Relaxed point defects in TaLiCu2O4 (C2/c)

Each is one defect in a periodic cell, named by the atoms that it adds and removes. Nearby atoms may have rearranged, and its site needn't be the most stable one. Unless it was free, the lattice is the bulk crystal's, which may come from another functional.

Ta in place of one O atom (Cu20Li10O39Ta11, charge +1, atomic moments summing to 1.5 μB), loosely relaxed in r2SCAN:
80
Lattice="-7.647 -3.08 4.9558 2.9039 -3.08 10.0118 -6.0659 9.24 -0.0334" pbc="T T T"
Li -6.356 6.894 1.219
O -1.662 2.166 1.626
O -1.562 -0.683 1.775
O -6.011 0.76 3.209
Li -2.608 2.284 3.228
O -6.045 3.751 3.163
O -5.942 6.982 3.332
Ta -1.224 -1.009 3.639
Ta -7.237 2.08 3.689
Li -7.3 5.348 3.756
Cu -10.34 6.961 3.833
Cu -4.367 0.451 3.894
Cu -4.408 4.036 3.934
O -2.605 3.918 4.216
O -2.584 0.677 4.336
O -8.54 3.708 4.323
O -8.58 7.027 4.311
O -0.491 -0.096 5.299
O -6.791 2.339 5.617
O -12.803 5.466 5.63
O -6.739 -0.728 5.659
O -6.745 5.249 5.806
Li -8.176 0.648 6.059
Cu -5.004 -0.758 6.241
Cu -11.007 2.297 6.173
Cu -5.074 2.381 6.242
Ta -8.019 3.937 6.224
Cu -4.973 5.36 6.216
Li -2.116 -2.488 6.28
Ta -2.208 1.002 6.277
Cu -11.079 5.364 6.257
Ta -7.782 -2.144 6.428
O -9.323 5.205 6.712
O -3.208 -0.663 6.82
O -9.268 2.277 6.812
O -3.341 2.374 6.766
O -3.237 5.511 6.822
O -1.505 0.698 8.1
O -7.527 3.556 8.144
O -1.339 -2.241 8.172
Cu -5.558 -2.345 8.285
O -7.589 0.569 8.521
Cu 0.212 0.793 8.731
Cu -11.813 3.79 8.698
Li -8.731 5.364 8.717
Cu 0.361 -2.349 8.802
Ta -2.615 -0.994 8.782
Cu -5.738 0.599 8.78
Ta -8.884 2.062 8.755
Li -2.688 2.398 8.816
Cu -5.813 3.706 8.788
Ta -2.877 5.256 8.772
O -3.851 -2.329 9.119
Ta -7.637 -1.399 9.122
O -4.062 3.874 9.235
O -3.973 0.63 9.308
O -10.054 3.653 9.278
O 2.093 -2.411 9.388
O -8.346 2.36 10.648
O -2.242 -0.679 10.678
O -2.167 -3.971 10.76
Cu -6.371 -3.375 10.815
O -2.228 2.206 10.837
Cu -0.401 -0.841 10.853
O -8.434 -0.717 10.966
Cu -0.39 -3.849 11.138
Li -3.46 -2.366 11.206
Ta -3.583 0.963 11.229
Cu -6.598 2.341 11.236
Ta -9.556 4.029 11.236
Li -9.605 0.835 11.349
Cu -6.654 -0.622 11.533
O -4.8 -3.915 11.553
O -4.837 2.283 11.687
O -4.815 -0.646 11.798
O -9.131 3.76 13.126
O -9.136 0.916 13.348
Li -4.444 -3.877 13.765
Cu -7.39 0.725 13.778
O -5.685 -2.239 14.108

Ta in place of one O atom (Cu20Li10O39Ta11, charge +3), loosely relaxed in r2SCAN:
80
Lattice="-7.647 -3.08 4.9558 2.9039 -3.08 10.0118 -6.0659 9.24 -0.0334" pbc="T T T"
O -5.158 5.405 0.848
Li -6.495 6.96 1.067
Cu -3.397 2.28 1.313
O -1.641 -0.668 1.59
O -1.604 2.101 1.773
O -6.031 0.857 3.198
O -6 3.804 3.173
Ta -1.811 -0.953 3.454
O -5.951 7.498 3.467
Cu -4.304 0.662 3.638
Ta -7.271 2.158 3.739
Li -1.311 2.419 3.687
Cu -10.321 6.73 3.711
Cu -4.207 6.84 3.689
Cu -4.254 3.872 3.78
Li -7.36 5.305 3.785
O -8.578 0.879 4.168
O -2.475 3.92 4.192
O -2.617 0.579 4.331
O -8.55 3.756 4.322
O -8.59 6.78 4.289
Ta 0.473 -0.137 4.569
O -6.725 -0.665 5.612
O -6.751 2.442 5.635
O -12.819 5.475 5.56
O -6.755 5.306 5.808
O -0.725 -0.851 5.961
Cu -4.975 -0.549 6.112
Ta -7.828 -2.058 6.156
Li -8.062 0.811 6.203
Cu -11.047 2.423 6.234
Cu -4.972 2.448 6.162
Ta -8.071 4.042 6.244
Li -2.165 3.99 6.184
Cu -11.107 5.416 6.243
Cu -5.001 5.414 6.221
Li -1.955 -2.394 6.284
Ta -2.021 0.869 6.321
O -3.171 2.298 6.565
O -9.354 5.332 6.717
O -3.254 -0.605 6.828
O -9.297 2.401 6.804
O -3.261 5.514 6.794
Cu 0.938 -1.055 6.899
Cu -5.7 -1.96 7.996
O -1.502 0.76 8.174
O -7.569 3.743 8.162
O -7.519 0.82 8.291
O -1.454 -2.193 8.413
Cu -5.751 0.716 8.717
Ta -8.788 2.126 8.725
Cu -5.821 3.81 8.731
Ta -2.742 5.188 8.684
Li -8.886 5.423 8.703
Ta -2.771 -0.927 8.841
Cu 0.221 0.775 8.818
Li -2.732 2.363 8.762
Cu 0.295 -2.38 8.886
O -4.133 -2.157 9.135
O -4.051 3.912 9.118
O 2.093 -2.398 9.346
O -4.006 0.724 9.342
O -10.119 3.727 9.282
O -8.045 -1.473 10.301
O -8.353 2.427 10.65
O -2.254 -0.601 10.703
O -2.309 -3.848 10.759
Cu -0.524 -3.747 11.092
Cu -6.495 -0.842 11.089
Ta -9.617 4.069 11.182
Li -3.657 -2.303 11.254
Ta -3.571 1.049 11.274
Cu -6.607 2.409 11.27
O -4.877 -3.936 11.722
O -4.83 2.381 11.733
O -4.843 -0.556 11.822
O -9.136 3.726 13.091
O -9.111 0.808 13.172
Li -4.37 -3.782 13.664
Cu -7.372 0.745 13.693

Ta in place of one O atom (Cu20Li10O39Ta11, charge +5), loosely relaxed in r2SCAN:
80
Lattice="-7.647 -3.08 4.9558 2.9039 -3.08 10.0118 -6.0659 9.24 -0.0334" pbc="T T T"
Ta -0.574 0.955 1.142
Li -6.484 6.97 1.141
Cu -3.492 2.424 1.191
O -1.741 2.283 1.737
O -1.618 -0.607 1.907
O -6.082 3.644 3.015
O -5.962 6.886 3.163
O -5.85 0.849 3.394
Ta -7.297 2.043 3.723
Li -1.428 2.427 3.653
Cu -4.333 3.754 3.674
Li -7.32 5.351 3.657
Cu -10.331 7.048 3.666
Ta -1.05 -1.016 3.773
Cu -4.054 0.74 3.833
Li -6.948 -0.727 3.924
O -8.516 0.685 4.135
O -8.536 3.646 4.234
O -2.588 3.947 4.203
O -8.533 7.093 4.164
O -2.231 0.689 4.38
O -0.18 -0.545 5.548
O -12.898 5.518 5.545
O -6.734 2.386 5.597
O -6.817 5.344 5.732
O -6.736 -0.948 5.903
Cu -4.917 2.373 6.111
Cu -11.162 5.367 6.146
Li -2.218 -2.482 6.189
Cu -4.928 -0.798 6.157
Cu -11.078 2.335 6.161
Ta -8.044 3.986 6.167
Li -2.251 4.012 6.174
Cu -5.075 5.421 6.236
Li -7.954 0.742 6.304
Ta -1.832 0.942 6.299
O -3.097 2.248 6.586
O -9.404 5.232 6.58
O -3.135 -0.659 6.697
O -9.32 2.359 6.734
O -3.326 5.603 6.79
Cu 0.772 -1.444 7.072
Cu -6.256 -2.323 7.959
O -7.583 3.711 8.082
O -1.497 0.494 8.197
O -7.621 0.83 8.374
Cu -11.82 3.814 8.45
O -1.746 -2.338 8.46
Ta -2.976 -0.952 8.673
Ta -8.937 2.143 8.653
Li -2.831 2.391 8.67
Cu -5.835 3.812 8.658
Li -8.761 5.229 8.662
Ta -2.736 5.221 8.7
Cu 0.252 0.461 8.842
Cu -5.856 0.788 8.767
Cu 0.015 -2.54 9.002
O -4.075 3.96 9.074
O -4.593 -2.008 9.202
O -4.072 0.716 9.24
O -10.126 3.816 9.192
O 1.877 -2.43 9.301
Ta -6.079 -2.293 10.519
O -2.36 -0.644 10.571
O -8.452 2.554 10.599
O -2.287 2.332 10.701
O -2.286 -3.896 10.863
O -7.758 -1.179 10.938
Ta -3.491 1.018 11.149
Cu -6.669 2.634 11.147
Ta -9.696 4.063 11.121
O -5.115 -3.801 11.283
Cu -6.582 0.323 11.339
Cu -0.516 -3.798 11.376
Li -2.923 -2.23 11.499
O -4.957 2.147 11.572
O -5.005 -1.016 11.7
O -9.117 0.87 13.143
O -9.227 3.852 13.072
Cu -7.382 0.767 13.69

Ta in place of one O atom (Cu20Li10O39Ta11, charge +7), loosely relaxed in r2SCAN:
80
Lattice="-7.647 -3.08 4.9558 2.9039 -3.08 10.0118 -6.0659 9.24 -0.0334" pbc="T T T"
Ta -0.667 0.918 0.972
Cu -3.5 2.407 1.11
Li -6.446 6.96 1.157
O -1.763 2.268 1.677
O -1.608 -0.555 1.929
O -6.073 3.626 3.046
O -6.013 6.95 3.207
O -5.828 0.782 3.43
Li -1.606 2.459 3.567
Cu -4.234 6.779 3.572
Cu -4.346 3.827 3.715
Li -7.3 5.26 3.708
Cu -10.388 6.954 3.708
Ta -1.271 -1.127 3.805
Cu -4.033 0.715 3.817
Ta -7.195 2.045 3.862
O -8.485 0.705 4.151
O -2.6 3.978 4.208
O -2.211 0.692 4.329
O -8.511 3.611 4.271
O -8.613 6.887 4.255
O -0.228 -0.514 5.415
O -12.966 5.563 5.561
O -6.696 2.357 5.696
Cu -4.834 -0.719 5.821
O -6.816 5.294 5.795
O -6.746 -1.044 6.134
Cu -4.864 2.378 6.144
Cu -11.198 5.37 6.108
Cu -11.071 2.34 6.186
Ta -8.111 3.988 6.209
Li -2.228 3.994 6.163
Cu -5.056 5.35 6.234
Li -2.215 -2.519 6.302
Li -8.008 0.717 6.347
Ta -1.744 0.949 6.265
O -3.036 2.23 6.543
O -3.086 -0.626 6.629
O -9.454 5.228 6.625
Cu 0.728 -1.515 6.815
O -9.31 2.333 6.759
O -3.305 5.56 6.798
Cu -5.936 -1.568 7.754
O -7.607 3.716 8.123
O -1.48 0.477 8.182
O -1.824 -2.328 8.422
O -7.64 0.769 8.398
Ta -2.967 -0.874 8.602
Ta -8.9 2.13 8.679
Li -2.849 2.386 8.658
Cu -5.852 3.832 8.694
Li -8.804 5.229 8.68
Ta -2.692 5.183 8.681
Cu 0.287 0.478 8.813
Cu -5.873 0.876 8.823
Cu -0.031 -2.506 8.884
O -4.083 3.988 9.075
O 1.841 -2.336 9.168
O -4.795 -2 9.176
O -10.175 3.794 9.239
O -4.079 0.722 9.255
O -2.376 -0.652 10.527
O -8.427 2.534 10.622
Ta -5.921 -2.237 10.711
O -2.278 2.345 10.721
O -2.276 -3.921 10.843
O -7.652 -1.187 10.958
Cu -6.625 2.641 11.097
Ta -9.668 4.022 11.116
Ta -3.454 1.013 11.169
Cu -0.501 -3.796 11.332
O -5.058 -3.782 11.455
Li -2.798 -2.24 11.538
Cu -6.56 0.357 11.457
O -4.945 2.105 11.59
O -4.918 -1.025 11.765
O -9.253 3.832 13.094
O -9.099 0.808 13.159
Li -4.246 -3.796 13.641
Cu -7.383 0.729 13.788

Ta in place of one O atom (Cu20Li10O39Ta11, charge -1, atomic moments summing to 1.5 μB), loosely relaxed in r2SCAN:
80
Lattice="-7.647 -3.08 4.9558 2.9039 -3.08 10.0118 -6.0659 9.24 -0.0334" pbc="T T T"
O -5.118 5.282 0.829
Li -6.363 6.898 1.225
O -1.648 2.169 1.607
O -1.547 -0.668 1.793
O -6.007 0.759 3.205
Li -2.537 2.381 3.21
O -6.028 3.765 3.182
O -5.951 6.901 3.311
Ta -1.186 -1.044 3.677
Ta -7.214 2.091 3.697
Li -7.268 5.336 3.751
Cu -10.375 6.958 3.842
Cu -4.395 4.095 3.923
Cu -4.426 0.543 4.108
O -2.61 3.986 4.223
O -2.581 0.788 4.253
O -8.546 3.727 4.313
O -8.618 7.03 4.293
O -0.684 -0.253 5.398
O -6.77 -0.723 5.617
O -6.804 2.344 5.632
O -12.805 5.442 5.612
O -6.755 5.233 5.807
Li -8.2 0.638 6.038
Ta -2.281 0.933 6.217
Cu -11.006 2.337 6.211
Cu -5.064 2.288 6.191
Ta -8.065 3.943 6.215
Cu -4.986 5.342 6.22
Li -2.082 -2.457 6.278
Cu -5.048 -0.783 6.285
Li -2.024 3.87 6.348
Cu -11.083 5.411 6.271
Ta -7.761 -2.157 6.45
O -9.317 5.247 6.719
O -3.236 -0.704 6.85
O -9.255 2.291 6.816
O -3.362 2.36 6.793
O -3.247 5.499 6.812
O -1.525 0.691 8.074
O -7.53 3.593 8.144
Cu -5.568 -2.318 8.239
O -1.318 -2.254 8.161
O -7.66 0.52 8.543
Cu 0.209 0.814 8.649
Cu -11.81 3.832 8.698
Li -8.745 5.352 8.712
Cu 0.365 -2.393 8.812
Ta -2.573 -0.989 8.796
Ta -8.793 2.04 8.774
Li -2.707 2.365 8.77
Cu -5.823 3.779 8.8
Ta -2.876 5.242 8.766
Cu -5.75 0.295 8.852
O -3.802 -2.326 9.106
Ta -7.672 -1.518 9.221
O -4.066 3.862 9.248
O -3.957 0.62 9.327
O -10.048 3.679 9.285
O 2.096 -2.43 9.38
Cu -5.992 -2.828 10.585
O -2.226 -0.693 10.709
O -8.339 2.344 10.671
O -2.152 -3.996 10.781
Cu -0.381 -0.86 10.83
O -8.514 -0.745 10.939
Cu -0.361 -3.864 11.119
Li -3.339 -2.392 11.239
Ta -3.583 0.965 11.224
Ta -9.6 4.033 11.216
Cu -6.605 2.269 11.274
Cu -6.682 -0.596 11.511
O -4.8 -3.908 11.59
O -4.832 2.286 11.694
O -4.805 -0.588 11.844
O -9.151 3.736 13.12
O -9.147 0.894 13.333
Li -4.464 -3.882 13.737
Cu -7.39 0.724 13.734
O -5.698 -2.203 14.088

Ta in place of one O atom (Cu20Li10O39Ta11, charge -3, atomic moments summing to 1.5 μB), loosely relaxed in r2SCAN:
80
Lattice="-7.647 -3.08 4.9558 2.9039 -3.08 10.0118 -6.0659 9.24 -0.0334" pbc="T T T"
O -5.016 5.208 0.902
Cu -3.495 2.28 1.307
Li -6.123 6.801 1.442
O -1.693 2.143 1.659
O -1.734 -0.709 1.87
O -6.001 0.884 3.229
O -6.252 3.79 3.185
Cu -4.364 4.211 3.334
O -5.873 7.055 3.348
Cu -4.211 0.933 3.626
Li -7.493 5.359 3.633
Cu -4.078 6.64 3.697
Cu -10.421 6.726 3.683
Ta -1.21 -1.017 3.778
Li -1.122 2.09 3.783
Ta -7.327 2.177 3.783
O -8.647 6.977 4.058
O -8.615 0.813 4.17
O -2.489 0.643 4.303
O -8.713 3.695 4.268
Cu -3.469 3.22 5.161
O -12.956 5.317 5.503
O -6.573 2.227 5.611
Cu -4.991 5.01 5.632
O -6.877 5.43 5.575
O -6.778 -0.984 5.656
O -0.848 -0.721 5.715
Cu -11.108 5.157 5.998
Li -8.282 0.625 6.103
Ta -7.878 3.955 6.118
Ta -8.015 -2.243 6.199
Li -2.145 -2.432 6.251
Ta -2.174 0.835 6.279
Cu 0.891 -0.672 6.379
Cu -10.888 2.259 6.423
O -9.377 5.146 6.64
O -3.679 1.983 6.691
O -3.381 5.614 6.728
O -3.391 -0.733 6.821
Cu -5.435 -0.217 6.844
O -9.053 2.275 6.914
Ta -5.607 2.629 7.342
O -7.608 -2.493 8.113
O -7.29 3.863 8.124
O -1.574 0.587 8.178
O -1.63 -2.238 8.312
Li -9.025 5.407 8.537
O -4.364 3.827 8.576
Ta -2.979 5.183 8.56
Cu 0.194 0.607 8.728
Cu -5.942 -1.755 8.816
Ta -2.999 -0.989 8.752
Cu 0.095 -2.334 8.87
Cu -6.18 0.712 8.887
Ta -8.37 2.181 8.856
Li -2.466 2.17 8.932
O -4.169 -2.362 9.242
O -9.914 3.711 9.233
O -9.374 0.681 9.272
O -3.969 0.726 9.342
O 1.86 -2.571 9.366
Cu -6.003 4.441 9.523
O -2.328 -0.708 10.67
Cu -6.397 2.241 10.743
O -8.312 2.597 10.848
O -2.359 -3.824 10.986
O -8.399 -1.04 10.997
Cu -6.577 -0.739 11.054
Ta -3.616 0.914 11.25
Ta -9.723 4.069 11.168
Li -3.627 -2.299 11.309
Li -8.862 0.791 11.285
Cu -0.626 -3.634 11.471
O -4.723 2.401 11.606
O -4.976 -3.896 11.682
O -4.852 -0.681 11.762
O -9.296 3.679 13.139
O -9.296 0.766 13.216
Li -4.247 -3.771 13.733
Cu -7.564 0.761 13.828

Ta in place of one O atom (Cu20Li10O39Ta11, charge +2, atomic moments summing to 0.8 μB), loosely relaxed in r2SCAN:
80
Lattice="-7.647 -3.08 4.9558 2.9039 -3.08 10.0118 -6.0659 9.24 -0.0334" pbc="T T T"
O -5.133 5.288 0.832
Li -6.368 6.887 1.234
O -1.644 2.161 1.591
O -1.578 -0.667 1.764
O -6.02 0.727 3.23
Li -2.632 2.26 3.197
O -6.027 3.759 3.171
O -5.961 7.059 3.334
Ta -1.278 -0.965 3.64
Ta -7.208 2.086 3.711
Cu -4.199 6.902 3.745
Li -7.291 5.362 3.758
Cu -10.328 6.955 3.802
Cu -4.359 0.428 3.854
Cu -4.385 4.038 3.938
O -8.575 0.85 4.109
O -2.575 3.866 4.225
O -2.592 0.662 4.328
O -8.516 3.704 4.332
O -8.567 7.01 4.295
O -0.496 -0.06 5.275
O -6.765 2.349 5.636
O -12.797 5.466 5.627
O -6.743 -0.709 5.717
O -6.738 5.282 5.805
Li -8.182 0.681 6.074
Cu -4.987 -0.791 6.241
Cu -11.008 2.277 6.17
Ta -7.991 3.953 6.229
Cu -4.966 5.349 6.221
Li -2.103 -2.493 6.285
Ta -7.795 -2.148 6.321
Ta -2.203 0.961 6.289
Cu -5.044 2.421 6.25
Cu -11.08 5.39 6.288
O -3.3 2.368 6.743
O -9.319 5.194 6.713
O -3.198 -0.685 6.81
O -9.269 2.28 6.801
O -3.224 5.49 6.823
O -1.493 0.666 8.101
O -7.524 3.538 8.149
O -1.356 -2.27 8.212
Cu -5.64 -2.265 8.328
O -7.609 0.563 8.459
Cu 0.222 0.799 8.744
Ta -8.962 2.123 8.74
Li -8.75 5.386 8.716
Cu 0.346 -2.396 8.834
Ta -2.634 -1.006 8.79
Cu -5.745 0.595 8.788
Li -2.677 2.359 8.825
Cu -5.805 3.686 8.784
Ta -2.849 5.208 8.756
O -3.895 -2.318 9.099
Ta -7.706 -1.261 9.17
O -4.052 3.853 9.23
O -3.97 0.632 9.308
O -10.09 3.661 9.275
O 2.092 -2.44 9.412
O -8.349 2.363 10.618
O -2.244 -0.684 10.68
O -2.189 -3.963 10.757
Cu -6.36 -3.34 10.765
Cu -0.399 -0.821 10.831
O -8.372 -0.746 11.022
Cu -0.413 -3.859 11.148
Li -3.465 -2.356 11.223
Ta -3.581 0.959 11.235
Cu -6.6 2.361 11.214
Li -9.584 0.822 11.327
Ta -9.557 4.031 11.254
O -4.821 -3.934 11.543
Cu -6.594 -0.671 11.572
O -4.843 2.276 11.686
O -4.764 -0.671 11.807
O -9.139 3.76 13.139
O -9.11 0.896 13.348
Li -4.48 -3.853 13.723
Cu -7.364 0.698 13.787

Ta in place of one O atom (Cu20Li10O39Ta11, charge +4, atomic moments summing to 0.8 μB), loosely relaxed in r2SCAN:
80
Lattice="-7.647 -3.08 4.9558 2.9039 -3.08 10.0118 -6.0659 9.24 -0.0334" pbc="T T T"
Li -6.478 6.965 1.143
Ta -0.542 0.943 1.164
Cu -3.492 2.415 1.189
O -1.741 2.259 1.735
O -1.628 -0.633 1.874
O -6.076 3.66 3.032
O -5.953 6.899 3.167
O -5.856 0.852 3.374
Cu -10.322 7.053 3.621
Ta -1.027 -0.976 3.749
Ta -7.297 2.05 3.723
Li -1.421 2.408 3.657
Cu -4.325 3.75 3.679
Li -7.325 5.385 3.657
Cu -4.063 0.745 3.832
Li -6.937 -0.726 3.915
O -8.531 7.125 4.126
O -8.506 0.696 4.167
O -8.536 3.658 4.242
O -2.577 3.924 4.2
O -2.246 0.691 4.386
O -0.188 -0.516 5.54
O -12.888 5.503 5.524
O -6.73 2.404 5.599
O -6.821 5.364 5.726
O -6.732 -0.933 5.886
Cu -4.92 2.374 6.115
Li -2.222 -2.46 6.163
Cu -4.932 -0.816 6.176
Cu -11.078 2.333 6.16
Ta -8.041 4 6.171
Li -2.232 3.991 6.174
Cu -11.163 5.384 6.164
Cu -5.079 5.452 6.231
Li -7.964 0.737 6.287
Ta -1.844 0.931 6.314
O -3.11 2.242 6.603
O -9.401 5.243 6.582
O -3.142 -0.68 6.712
O -9.318 2.365 6.725
O -3.32 5.582 6.772
Cu 0.83 -1.378 7.09
Cu -6.276 -2.316 8.016
O -7.583 3.712 8.08
O -1.51 0.489 8.21
O -7.617 0.823 8.341
Cu -11.815 3.822 8.448
O -1.736 -2.352 8.46
Ta -8.933 2.13 8.648
Ta -2.997 -0.989 8.696
Li -2.828 2.375 8.68
Cu -5.838 3.811 8.666
Li -8.773 5.24 8.665
Ta -2.75 5.218 8.691
Cu 0.261 0.447 8.827
Cu -5.862 0.739 8.774
Cu 0.029 -2.518 8.981
O -4.074 3.938 9.07
O -10.118 3.79 9.172
O 1.884 -2.455 9.308
O -4.545 -2.05 9.254
O -4.08 0.701 9.255
Ta -6.144 -2.245 10.582
O -2.367 -0.654 10.593
O -8.443 2.535 10.577
O -2.29 2.313 10.707
O -2.275 -3.916 10.843
O -7.825 -1.121 10.962
Cu -6.664 2.659 11.14
Ta -9.709 4.069 11.11
O -5.054 -3.814 11.233
Ta -3.501 1.007 11.163
Cu -0.507 -3.851 11.337
Cu -6.601 0.352 11.342
Li -2.958 -2.262 11.466
O -4.952 2.16 11.581
O -5.021 -0.961 11.735
O -9.232 3.845 13.065
O -9.117 0.868 13.153
Cu -7.385 0.767 13.706

Ta in place of one O atom (Cu20Li10O39Ta11, charge +6, atomic moments summing to 0.6 μB), loosely relaxed in r2SCAN:
80
Lattice="-7.647 -3.08 4.9558 2.9039 -3.08 10.0118 -6.0659 9.24 -0.0334" pbc="T T T"
Ta -0.613 0.927 1.059
Cu -3.493 2.426 1.127
Li -6.439 6.965 1.163
O -1.75 2.274 1.684
O -1.618 -0.579 1.926
O -6.085 3.631 3.024
O -5.989 6.947 3.201
O -5.85 0.799 3.405
Cu -4.208 6.812 3.538
Li -1.571 2.436 3.591
Cu -4.351 3.804 3.696
Li -7.314 5.297 3.683
Cu -10.376 7.013 3.715
Ta -1.194 -1.069 3.807
Ta -7.245 2.039 3.783
Cu -4.063 0.694 3.859
O -8.501 0.689 4.139
O -2.602 3.964 4.195
O -8.58 6.977 4.227
O -8.526 3.629 4.252
O -2.226 0.69 4.365
O -0.186 -0.503 5.475
O -6.713 2.367 5.634
O -12.932 5.534 5.562
O -6.813 5.308 5.762
Cu -4.845 -0.777 6.03
O -6.703 -1.032 6.128
Cu -4.888 2.369 6.11
Cu -11.174 5.376 6.133
Cu -11.08 2.341 6.169
Ta -8.085 3.983 6.186
Li -2.248 4 6.162
Cu -5.059 5.378 6.223
Li -2.177 -2.506 6.279
Li -7.981 0.73 6.325
Ta -1.769 0.962 6.301
O -3.067 2.242 6.564
O -9.421 5.237 6.612
O -3.069 -0.65 6.659
O -9.317 2.345 6.74
O -3.314 5.577 6.793
Cu 0.739 -1.493 6.929
Cu -6.135 -1.796 7.914
O -7.594 3.706 8.1
O -1.491 0.507 8.201
O -1.752 -2.322 8.434
O -7.633 0.792 8.373
Ta -2.974 -0.928 8.635
Ta -8.916 2.132 8.661
Li -2.855 2.386 8.662
Cu -5.85 3.84 8.688
Li -8.775 5.237 8.673
Ta -2.703 5.203 8.69
Cu 0.269 0.472 8.82
Cu -5.868 0.783 8.782
Cu 0.019 -2.497 8.951
O -4.084 3.993 9.076
O 1.892 -2.353 9.237
O -4.614 -2.017 9.194
O -4.074 0.717 9.232
O -10.153 3.794 9.206
O -2.369 -0.651 10.546
Ta -6.008 -2.262 10.578
O -8.444 2.538 10.602
O -2.295 2.332 10.721
O -2.281 -3.918 10.836
O -7.701 -1.161 10.975
Cu -6.652 2.653 11.105
Ta -9.687 4.038 11.106
Ta -3.485 1.004 11.151
Cu -0.506 -3.81 11.331
O -5.086 -3.796 11.352
Cu -6.552 0.36 11.406
Li -2.856 -2.244 11.507
O -4.967 2.113 11.577
O -4.976 -1.026 11.718
O -9.244 3.843 13.075
O -9.111 0.829 13.157
Li -4.242 -3.809 13.697
Cu -7.388 0.738 13.75

Ta in place of one O atom (Cu20Li10O39Ta11, charge -2, atomic moments summing to 0.8 μB), loosely relaxed in r2SCAN:
80
Lattice="-7.647 -3.08 4.9558 2.9039 -3.08 10.0118 -6.0659 9.24 -0.0334" pbc="T T T"
O -5.143 5.29 0.842
Li -6.379 6.874 1.215
O -1.631 2.129 1.558
O -1.507 -0.698 1.8
O -5.929 0.784 3.241
Li -2.462 2.532 3.189
O -6.089 3.766 3.19
O -5.973 6.783 3.313
Ta -1.085 -1.063 3.681
Ta -7.196 2.059 3.708
Li -7.3 5.333 3.731
Cu -10.362 7.013 3.83
Cu -4.514 4.066 4.01
O -2.497 0.939 4.193
Cu -4.385 0.535 4.285
O -8.553 3.708 4.321
O -2.755 4.081 4.289
O -8.603 7.094 4.269
O -0.737 -0.264 5.438
O -6.752 -0.735 5.591
O -12.789 5.424 5.585
O -6.801 2.338 5.651
O -6.754 5.239 5.797
Li -8.171 0.634 6.095
Cu -11.022 2.358 6.132
Ta -2.341 0.906 6.171
Cu -5.046 2.273 6.197
Ta -8.056 3.946 6.214
Li -2.082 -2.427 6.265
Li -2.024 3.85 6.33
Cu -11.074 5.408 6.276
Cu -5.001 5.352 6.263
Ta -7.737 -2.174 6.421
Cu -5.061 -0.78 6.357
O -9.298 5.265 6.703
O -9.3 2.322 6.78
O -3.348 2.373 6.822
O -3.253 5.527 6.813
O -3.234 -0.728 6.881
O -1.511 0.688 8.049
O -1.284 -2.263 8.135
O -7.555 3.573 8.139
Cu -5.593 -2.385 8.23
O -7.959 0.481 8.462
Ta -8.913 2.061 8.749
Cu -11.864 4.446 8.701
Ta -2.854 5.225 8.747
Li -8.762 5.36 8.702
Cu 0.389 -2.408 8.796
Ta -2.505 -0.976 8.812
Li -2.73 2.325 8.751
Cu -5.842 3.784 8.787
O -3.753 -2.299 9.117
Cu -5.599 -0.157 9.13
Ta -7.709 -1.487 9.204
O -4.08 3.876 9.231
O -3.869 0.646 9.32
O -10.096 3.756 9.293
O 2.116 -2.442 9.378
Cu -5.989 -2.89 10.534
O -8.365 2.337 10.63
O -2.202 -0.702 10.741
O -2.122 -4.004 10.792
Cu -0.366 -0.901 10.811
O -8.529 -0.754 10.926
Cu -0.328 -3.891 11.128
Ta -3.595 0.954 11.222
Cu -6.622 2.217 11.191
Ta -9.602 4.043 11.193
Li -3.284 -2.393 11.267
Cu -6.673 -0.591 11.459
O -4.758 -3.869 11.641
O -4.865 2.262 11.662
O -4.785 -0.636 11.857
O -9.13 3.714 13.109
O -9.144 0.865 13.315
Cu -7.425 -2.253 13.576
Li -4.436 -3.904 13.721
Cu -7.392 0.659 13.727
O -5.686 -2.23 14.092

Ta in place of one O atom (Cu20Li10O39Ta11, charge -4, atomic moments summing to 0.7 μB), loosely relaxed in r2SCAN:
80
Lattice="-7.647 -3.08 4.9558 2.9039 -3.08 10.0118 -6.0659 9.24 -0.0334" pbc="T T T"
O -5.044 5.243 0.892
Cu -3.471 2.253 1.334
Li -6.168 6.795 1.43
O -1.673 2.129 1.662
O -1.717 -0.714 1.876
O -6.022 0.862 3.245
O -6.147 3.755 3.186
O -5.876 7.036 3.34
Cu -3.581 4.174 3.519
Li -7.481 5.35 3.643
Cu -4.066 6.652 3.646
Cu -4.238 0.887 3.652
Li -1.241 2.055 3.711
Cu -10.423 6.74 3.728
Ta -1.195 -1.023 3.788
Ta -7.302 2.226 3.786
O -8.638 6.978 4.077
O -8.603 0.85 4.186
O -8.699 3.746 4.215
O -2.508 0.614 4.311
Cu -4.04 2.862 5.284
Cu -4.921 5.034 5.469
O -12.959 5.32 5.511
O -6.572 2.244 5.636
O -6.818 5.408 5.568
O -6.754 -0.963 5.68
O -0.825 -0.672 5.71
Cu -11.107 5.189 5.974
O -0.877 2.134 6.053
Ta -7.896 3.964 6.104
Ta -7.977 -2.241 6.206
Li -8.26 0.683 6.155
Li -2.11 -2.423 6.279
Cu 0.92 -0.599 6.347
Ta -2.214 0.843 6.3
Cu -10.924 2.358 6.369
O -9.376 5.216 6.594
O -3.373 5.597 6.721
O -3.345 -0.803 6.842
O -9.104 2.379 6.842
Cu -5.314 -0.404 6.857
O -3.768 1.85 6.877
Ta -5.772 2.653 7.464
O -7.604 -2.507 8.122
O -7.366 4.051 8.123
O -1.545 0.578 8.166
O -1.58 -2.227 8.337
Li -8.998 5.405 8.502
O -4.414 3.883 8.611
Ta -2.998 5.176 8.557
Cu 0.222 0.64 8.703
Ta -2.971 -0.999 8.802
Cu -6.303 0.55 8.788
Ta -8.325 2.291 8.822
Cu 0.142 -2.289 8.874
Cu -5.932 -1.841 8.897
Li -2.495 2.142 8.931
O -9.282 0.714 8.998
O -9.923 3.765 9.229
O -4.125 -2.387 9.275
O 1.898 -2.518 9.368
O -3.89 0.686 9.382
Cu -6.053 4.514 9.542
Cu -6.283 2.193 10.475
O -2.296 -0.74 10.715
O -8.359 2.557 10.844
O -2.329 -3.835 11.019
Cu -6.644 -0.691 11.021
Li -9.176 0.833 11.124
Ta -9.687 4.053 11.185
Li -3.642 -2.313 11.335
Ta -3.588 0.906 11.308
Cu -0.611 -3.632 11.527
O -4.758 2.351 11.645
O -4.966 -3.914 11.675
O -4.878 -0.663 11.78
O -9.322 0.764 13.224
O -9.289 3.681 13.158
Li -4.311 -3.749 13.74
Cu -7.567 0.77 13.784
